Relaxed structures: Fm-3m PbTe(100) on Fd-3m Gd2Ti2O7(100)

5 cells of PbTe(100) on 2 of Gd2Ti2O7(100), with [031] along [001]; the film is strained by −1.5% and −1.5% in the plane and +0.3% along its normal. The learned potential PET-MAD placed the film on the substrate, for up to three pairs of terminations. DFT then relaxed up to 6 Å on each side of the interface, with the rest of the substrate held and the rest of the film rigid, and the same atoms of each slab alone.

The interface (32 Gd, 112 O, 35 Pb, 35 Te and 32 Ti atoms), relaxed in r2SCAN+rVV10:
246
Lattice="7.1646 7.1646 0 -7.1646 7.1646 0 0 0 57.6" pbc="T T F"
O -2.132 5.145 6.732
O 5.033 5.145 6.732
O -2.135 9.179 6.736
O 5.03 9.179 6.736
Ti -2.216 3.58 7.641
Ti -2.216 10.744 7.641
Gd -1.688 7.16 7.651
Gd 5.477 7.16 7.651
O 3.422 3.583 8.769
O 3.422 10.748 8.769
O -1.3 4.877 9.05
O -3.311 7.164 8.982
O 3.854 7.164 8.982
O -1.3 12.042 9.05
O -1.302 2.287 9.052
O -1.302 9.452 9.052
O -0.029 7.164 9.479
O 7.136 7.164 9.479
Gd -3.489 5.367 10.148
Gd 3.675 5.367 10.148
Gd -3.487 8.965 10.146
Gd 3.678 8.965 10.146
Ti -0.191 1.732 10.327
Ti -0.192 5.425 10.33
Ti -0.191 8.897 10.327
Ti -0.192 12.59 10.33
O 0.037 3.582 11.105
O 0.037 10.747 11.105
O -5.589 5.686 11.268
O 1.576 5.686 11.268
O -5.588 8.645 11.268
O 1.577 8.645 11.268
O -3.544 3.581 11.512
O -1.533 5.698 11.513
O 5.631 5.698 11.513
O -1.532 8.631 11.514
O 5.633 8.631 11.514
O -3.544 10.746 11.512
O -3.558 7.163 12.025
O 3.606 7.163 12.025
Gd 1.781 3.582 12.637
Ti -5.279 7.165 12.616
Ti 1.885 7.165 12.616
Gd 1.781 10.747 12.637
Gd -1.816 3.583 12.756
Gd -1.816 10.747 12.756
Ti -1.77 7.165 12.858
Ti 5.394 7.165 12.858
O 0 0 13.505
O 0 7.165 13.505
O 0 3.582 13.973
O -5.043 5.704 13.973
O -2.122 5.704 13.973
O 2.122 5.704 13.973
O 5.043 5.704 13.973
O -5.043 8.625 13.973
O -2.122 8.625 13.973
O 2.122 8.625 13.973
O 5.043 8.625 13.973
O 0 10.747 13.973
O -3.582 3.582 14.44
O 3.582 3.582 14.44
Gd 0 1.791 15.239
Ti -3.582 5.373 15.239
Gd 0 5.373 15.239
Ti 3.582 5.373 15.239
Ti -3.582 8.956 15.239
Gd 0 8.956 15.239
Ti 3.582 8.956 15.239
Gd 0 12.538 15.239
O -3.582 7.165 16.038
O 3.582 7.165 16.038
O 0 0 16.506
O -2.122 2.122 16.506
O 2.122 2.122 16.506
O -5.043 5.043 16.506
O -2.122 5.043 16.506
O 2.122 5.043 16.506
O 5.043 5.043 16.506
O 0 7.165 16.506
O -2.122 9.286 16.506
O 2.122 9.286 16.506
O 0 3.582 16.973
O 0 10.747 16.973
Ti -1.791 3.582 17.772
Ti 1.791 3.582 17.772
Gd -5.373 7.165 17.772
Gd -1.791 7.165 17.772
Gd 1.791 7.165 17.772
Gd 5.373 7.165 17.772
Ti -1.791 10.747 17.772
Ti 1.791 10.747 17.772
O -3.582 3.582 18.571
O 3.582 3.582 18.571
O -1.461 2.122 19.039
O 1.46 2.122 19.039
O -1.46 5.043 19.039
O 1.46 5.043 19.039
O -3.582 7.165 19.039
O 3.582 7.165 19.039
O -1.46 9.286 19.039
O 1.46 9.286 19.039
O -1.461 12.207 19.039
O 1.46 12.207 19.039
O 0 0 19.507
O 0 7.165 19.507
Ti 0 1.791 20.305
Gd -3.582 5.373 20.305
Ti 0 5.373 20.305
Gd 3.582 5.373 20.305
Gd -3.582 8.956 20.305
Ti 0 8.956 20.305
Gd 3.582 8.956 20.305
Ti 0 12.538 20.305
O 0 3.582 21.104
O 0 10.747 21.104
O -1.46 1.461 21.572
O 1.46 1.461 21.572
O -3.582 3.582 21.572
O 3.582 3.582 21.572
O -5.704 5.704 21.572
O -1.46 5.704 21.572
O 1.461 5.704 21.572
O 5.704 5.704 21.572
O -1.46 8.625 21.572
O 1.46 8.625 21.572
O -3.582 7.165 22.04
O 3.582 7.165 22.04
Ti -5.39 7.167 22.692
Gd 1.762 3.622 22.811
Ti 1.801 7.142 22.767
Gd 1.76 10.73 22.806
Gd -1.802 3.564 22.921
Ti -1.725 7.152 22.851
Ti 5.446 7.209 22.893
Gd -1.767 10.768 22.864
O 0.012 0.014 23.531
O 0.019 7.155 23.497
O -5.106 8.613 24.025
O 0.013 3.593 24.076
O -5.109 5.724 24.064
O 2.015 8.664 24.136
O 0.043 10.808 24.079
O -2.022 5.682 24.229
O 2.031 5.668 24.204
O 5.187 5.674 24.298
O 5.11 8.637 24.288
O -1.963 8.669 24.252
O -3.585 10.706 24.306
O -3.56 3.598 24.491
Ti -3.711 8.925 25.125
Ti -3.752 5.442 25.222
Ti 3.591 5.377 25.265
Ti 3.422 8.912 25.276
Gd -0.001 5.481 25.366
Gd 0.009 9 25.414
Gd 0.217 1.847 25.501
Gd 0.133 12.639 25.451
O -3.472 7.175 26.007
O 3.486 7.161 26.041
O -4.839 9.279 26.468
O -4.813 4.999 26.589
O 0.425 7.233 26.578
O 0.299 3.728 26.75
O 3.505 4.466 26.747
O -6.771 7.223 26.726
O 2.572 9.52 26.768
O -0.051 10.82 26.774
Ti 1.942 3.735 27.748
Gd -4.923 7.248 27.917
Ti 1.391 10.801 27.928
Gd 2.052 7.458 27.969
O 1.771 5.343 28.458
O 1.036 9.269 28.84
O 2.175 2.371 28.925
O 1.45 12.335 28.908
Te -2.866 6.98 30.604
Te -0.007 1.207 31.223
Pb 0.079 8.582 31.166
Pb -4.35 9.783 31.185
Te -1.437 11.293 31.201
Te 3.016 9.822 31.337
Pb 1.474 12.611 31.269
Pb -1.345 4.18 31.398
Te 1.471 5.623 31.425
Pb 4.38 6.936 31.534
Pb 0.09 1.25 34.415
Pb -1.391 11.255 34.389
Te -1.401 4.147 34.499
Pb 1.468 5.585 34.478
Te 0.022 8.428 34.495
Pb 2.888 9.871 34.484
Pb -2.859 7.032 34.567
Te 4.36 6.998 34.574
Te -4.252 9.861 34.59
Te 1.483 12.73 34.612
Te 0.047 1.269 37.793
Pb -1.386 4.135 37.793
Te 1.479 5.568 37.793
Te -2.819 7.001 37.793
Pb 4.345 7.001 37.793
Pb 0.047 8.434 37.793
Pb -4.252 9.867 37.793
Te 2.913 9.867 37.793
Te -1.386 11.3 37.793
Pb 1.48 12.732 37.793
Pb 0.047 1.269 41.057
Te -1.386 4.135 41.057
Pb 1.479 5.568 41.057
Pb -2.819 7.001 41.057
Te 4.345 7.001 41.057
Te 0.047 8.434 41.057
Te -4.252 9.867 41.057
Pb 2.913 9.867 41.057
Pb -1.386 11.3 41.057
Te 1.48 12.732 41.057
Te 0.047 1.269 44.322
Pb -1.386 4.135 44.322
Te 1.479 5.568 44.322
Te -2.819 7.001 44.322
Pb 4.345 7.001 44.322
Pb 0.047 8.434 44.322
Pb -4.252 9.867 44.322
Te 2.913 9.867 44.322
Te -1.386 11.3 44.322
Pb 1.48 12.732 44.322
Te -1.387 4.127 47.6
Te 4.345 6.993 47.6
Te 0.046 8.426 47.6
Te -4.253 9.859 47.6
Te 1.479 12.724 47.6
Pb 0.049 1.266 47.714
Pb 1.482 5.564 47.714
Pb -2.817 6.997 47.714
Pb 2.915 9.863 47.714
Pb -1.384 11.296 47.714
Pb -1.392 4.148 50.682
Pb 4.339 7.014 50.682
Pb 0.041 8.446 50.682
Pb -4.258 9.879 50.682
Pb 1.473 12.745 50.682
Te 0.041 1.27 50.85
Te 1.474 5.568 50.85
Te -2.825 7.001 50.85
Te 2.907 9.867 50.85
Te -1.392 11.3 50.85

The strained slab of Fm-3m PbTe(100) alone (35 Pb and 35 Te atoms), relaxed in r2SCAN+rVV10:
70
Lattice="7.1646 7.1646 0 -7.1646 7.1646 0 0 0 33.6" pbc="T T F"
Te 0.042 1.258 7.009
Te 1.474 5.557 7.008
Te -2.821 6.99 7.01
Te 2.907 9.857 7.007
Te -1.391 11.289 7.008
Pb -1.385 4.141 7.178
Pb 4.347 7.008 7.175
Pb 0.048 8.441 7.176
Pb -4.252 9.872 7.178
Pb 1.481 12.739 7.176
Pb 0.049 1.258 10.149
Pb 1.482 5.558 10.149
Pb 2.916 9.856 10.147
Pb -1.382 11.289 10.149
Pb -2.817 6.989 10.151
Te -1.387 4.118 10.261
Te 4.345 6.984 10.259
Te 0.047 8.419 10.259
Te -4.254 9.852 10.26
Te 1.48 12.717 10.259
Te 0.049 1.262 13.536
Pb -1.384 4.128 13.536
Te 1.482 5.561 13.536
Te -2.817 6.994 13.536
Pb 4.348 6.994 13.536
Pb 0.049 8.426 13.536
Pb -4.25 9.859 13.536
Te 2.915 9.859 13.536
Te -1.384 11.292 13.536
Pb 1.482 12.725 13.536
Pb 0.049 1.262 16.801
Te -1.384 4.128 16.801
Pb 1.482 5.561 16.801
Pb -2.817 6.994 16.801
Te 4.348 6.994 16.801
Te 0.049 8.426 16.801
Te -4.25 9.859 16.801
Pb 2.915 9.859 16.801
Pb -1.384 11.292 16.801
Te 1.482 12.725 16.801
Te 0.049 1.262 20.065
Pb -1.384 4.128 20.065
Te 1.482 5.561 20.065
Te -2.817 6.994 20.065
Pb 4.348 6.994 20.065
Pb 0.049 8.426 20.065
Pb -4.25 9.859 20.065
Te 2.915 9.859 20.065
Te -1.384 11.292 20.065
Pb 1.482 12.725 20.065
Te -1.384 4.12 23.343
Te 4.347 6.986 23.343
Te 0.049 8.418 23.343
Te -4.25 9.851 23.343
Te 1.481 12.717 23.343
Pb 0.051 1.258 23.457
Pb 1.484 5.557 23.457
Pb -2.815 6.99 23.457
Pb 2.917 9.856 23.457
Pb -1.382 11.289 23.457
Pb -1.39 4.14 26.426
Pb 4.341 7.006 26.426
Pb 0.043 8.439 26.426
Pb -4.256 9.872 26.426
Pb 1.476 12.738 26.426
Te 0.043 1.263 26.593
Te 1.476 5.561 26.593
Te -2.823 6.994 26.593
Te 2.909 9.86 26.593
Te -1.39 11.293 26.593

The interface (32 Gd, 112 O, 35 Pb, 35 Te and 32 Ti atoms), relaxed in r2SCAN+rVV10:
246
Lattice="7.1646 7.1646 0 -7.1646 7.1646 0 0 0 57.6" pbc="T T F"
O -1.652 2.291 6.902
O -1.652 9.455 6.902
Ti -1.786 3.554 8.156
Gd -1.412 7.601 8.154
Gd 5.752 7.601 8.154
Ti -1.786 10.718 8.156
O -0.809 5.143 8.639
O -0.809 12.307 8.639
O -3.425 3.996 8.757
O 3.74 3.996 8.757
O -3.28 7.293 9.056
O 3.885 7.293 9.056
O 1.277 2.473 9.181
O 1.277 9.637 9.181
O -1.568 2.273 9.43
O -1.568 9.438 9.43
O 0.007 0.127 9.786
O 0.008 7.291 9.786
Gd -3.907 9.218 10.019
Gd 3.258 9.218 10.019
Ti -0.111 5.514 10.411
Gd -3.611 5.621 10.416
Gd 3.554 5.621 10.416
Ti -0.111 12.679 10.411
Ti 0.162 1.99 10.462
Ti 0.162 9.154 10.462
O 0 3.735 11.313
O 0 10.9 11.313
O -1.573 5.749 11.446
O 5.591 5.749 11.446
O -5.646 5.792 11.383
O 1.519 5.792 11.383
O -3.599 3.656 11.571
O 3.566 3.656 11.571
O -5.59 8.737 11.641
O 1.574 8.737 11.641
O -1.327 1.506 11.796
O -1.327 8.671 11.796
O -3.592 7.155 12.189
O 3.573 7.155 12.189
Gd -1.804 3.546 12.842
Gd -1.804 10.711 12.842
Gd 1.836 3.604 12.905
Ti -5.33 7.201 12.906
Ti 1.835 7.201 12.906
Ti -1.779 7.288 12.884
Ti 5.386 7.288 12.884
Gd 1.836 10.768 12.905
O 0 0 13.671
O 0 7.165 13.671
O 0 3.582 14.138
O -5.043 5.704 14.138
O -2.122 5.704 14.138
O 2.122 5.704 14.138
O 5.043 5.704 14.138
O -5.043 8.625 14.138
O -2.122 8.625 14.138
O 2.122 8.625 14.138
O 5.043 8.625 14.138
O 0 10.747 14.138
O -3.582 3.582 14.606
O 3.582 3.582 14.606
Gd 0 1.791 15.405
Ti -3.582 5.373 15.405
Gd 0 5.373 15.405
Ti 3.582 5.373 15.405
Ti -3.582 8.956 15.405
Gd 0 8.956 15.405
Ti 3.582 8.956 15.405
Gd 0 12.538 15.405
O -3.582 7.165 16.204
O 3.582 7.165 16.204
O 0 0 16.671
O -2.122 2.122 16.671
O 2.122 2.122 16.671
O -5.043 5.043 16.671
O -2.122 5.043 16.671
O 2.122 5.043 16.671
O 5.043 5.043 16.671
O 0 7.165 16.671
O -2.122 9.286 16.671
O 2.122 9.286 16.671
O 0 3.582 17.139
O 0 10.747 17.139
Ti -1.791 3.582 17.938
Ti 1.791 3.582 17.938
Gd -5.373 7.165 17.938
Gd -1.791 7.165 17.938
Gd 1.791 7.165 17.938
Gd 5.373 7.165 17.938
Ti -1.791 10.747 17.938
Ti 1.791 10.747 17.938
O -3.582 3.582 18.737
O 3.582 3.582 18.737
O -1.461 2.122 19.204
O 1.46 2.122 19.204
O -1.46 5.043 19.204
O 1.46 5.043 19.204
O -3.582 7.165 19.204
O 3.582 7.165 19.204
O -1.46 9.286 19.204
O 1.46 9.286 19.204
O -1.461 12.207 19.204
O 1.46 12.207 19.204
O 0 0 19.672
O 0 7.165 19.672
Ti 0 1.791 20.471
Gd -3.582 5.373 20.471
Ti 0 5.373 20.471
Gd 3.582 5.373 20.471
Gd -3.582 8.956 20.471
Ti 0 8.956 20.471
Gd 3.582 8.956 20.471
Ti 0 12.538 20.471
O 0 3.582 21.27
O 0 10.747 21.27
O -1.46 1.461 21.737
O 1.46 1.461 21.737
O -3.582 3.582 21.737
O 3.582 3.582 21.737
O -5.704 5.704 21.737
O -1.46 5.704 21.737
O 1.461 5.704 21.737
O 5.704 5.704 21.737
O -1.46 8.625 21.737
O 1.46 8.625 21.737
O -3.582 7.165 22.205
O 3.582 7.165 22.205
Gd -1.764 3.583 23.014
Gd 1.768 3.648 23.03
Ti -5.377 7.052 22.997
Ti -1.755 7.129 22.965
Ti 1.792 7.06 22.993
Ti 5.397 7.145 22.964
Gd -1.748 10.729 22.99
Gd 1.773 10.81 23.045
O -0.011 7.17 23.713
O 7.138 7.173 23.726
O -4.964 5.701 24.148
O 2.218 5.705 24.134
O 5.115 5.641 24.232
O -2.038 5.646 24.259
O -0.007 10.708 24.344
O -0.004 3.585 24.356
O -5.16 8.625 24.37
O -2.053 8.581 24.444
O 2.022 8.623 24.401
O 5.078 8.608 24.461
O -3.578 10.646 24.597
O 3.573 10.659 24.619
Ti -3.682 8.842 25.387
Gd -0.043 1.621 25.465
Ti -3.414 5.241 25.496
Ti 3.731 5.233 25.455
Gd -0.002 8.728 25.496
Ti 3.447 8.893 25.48
Gd -0.301 12.409 25.809
Gd -0.255 5.21 25.907
O -3.589 7.098 26.108
O 3.588 7.128 26.116
O 2.049 4.93 26.547
O 2.063 12.092 26.572
O -2.284 11.999 26.726
O -2.266 4.787 26.756
O -6.847 7.143 26.84
O 0.408 7.105 26.938
O -4.353 9.275 27.121
O 0.065 10.416 27.096
O 0.177 3.252 27.218
O 2.668 9.302 27.225
Ti 1.861 3.57 27.754
Gd -5.021 6.912 27.836
Ti 1.625 10.838 27.781
Gd 2.325 6.812 27.885
O 2.339 4.786 29.032
O 1.354 12.22 28.977
Te -5.398 8.62 30.63
Te 4.56 7.228 30.809
Te -1.134 10.07 31.013
Pb 0.407 12.806 31.02
Pb -1.076 2.909 31.128
Pb 3.145 4.393 31.136
Te 0.266 5.854 31.179
Te -3.856 4.313 31.265
Pb -2.49 7.237 31.306
Pb 1.743 8.711 31.355
Pb 4.642 7.17 34.161
Pb -1.118 10.153 34.206
Te -1.083 2.878 34.27
Pb -3.947 4.366 34.344
Pb 0.33 5.77 34.3
Te -2.534 7.251 34.37
Pb -5.404 8.647 34.396
Te 1.771 8.649 34.379
Te 0.349 12.965 34.392
Te 3.186 4.351 34.459
Pb -1.094 2.921 37.619
Te -3.96 4.354 37.619
Pb 3.204 4.354 37.619
Te 0.339 5.787 37.619
Pb -2.527 7.22 37.619
Te 4.637 7.22 37.619
Te -5.393 8.653 37.619
Pb 1.771 8.653 37.619
Te -1.094 10.086 37.619
Pb 0.339 12.951 37.619
Te -1.094 2.921 40.883
Pb -3.96 4.354 40.883
Te 3.204 4.354 40.883
Pb 0.339 5.787 40.883
Te -2.527 7.22 40.883
Pb 4.637 7.22 40.883
Pb -5.393 8.653 40.883
Te 1.771 8.653 40.883
Pb -1.094 10.086 40.883
Te 0.339 12.951 40.883
Pb -1.094 2.921 44.147
Te -3.96 4.354 44.147
Pb 3.204 4.354 44.147
Te 0.339 5.787 44.147
Pb -2.527 7.22 44.147
Te 4.637 7.22 44.147
Te -5.393 8.653 44.147
Pb 1.771 8.653 44.147
Te -1.094 10.086 44.147
Pb 0.339 12.951 44.147
Te -1.102 2.921 47.426
Te 3.196 4.354 47.426
Te -2.535 7.219 47.426
Te 1.763 8.652 47.426
Te 0.33 12.951 47.426
Pb -3.964 4.356 47.54
Pb 0.335 5.789 47.54
Pb 4.634 7.222 47.54
Pb -5.397 8.655 47.54
Pb -1.098 10.088 47.54
Pb -1.082 2.915 50.508
Pb 3.217 4.348 50.508
Pb -2.515 7.214 50.508
Pb 1.784 8.646 50.508
Pb 0.351 12.945 50.508
Te -3.959 4.348 50.676
Te 0.339 5.781 50.676
Te 4.638 7.214 50.676
Te -5.393 8.647 50.676
Te -1.094 10.08 50.676
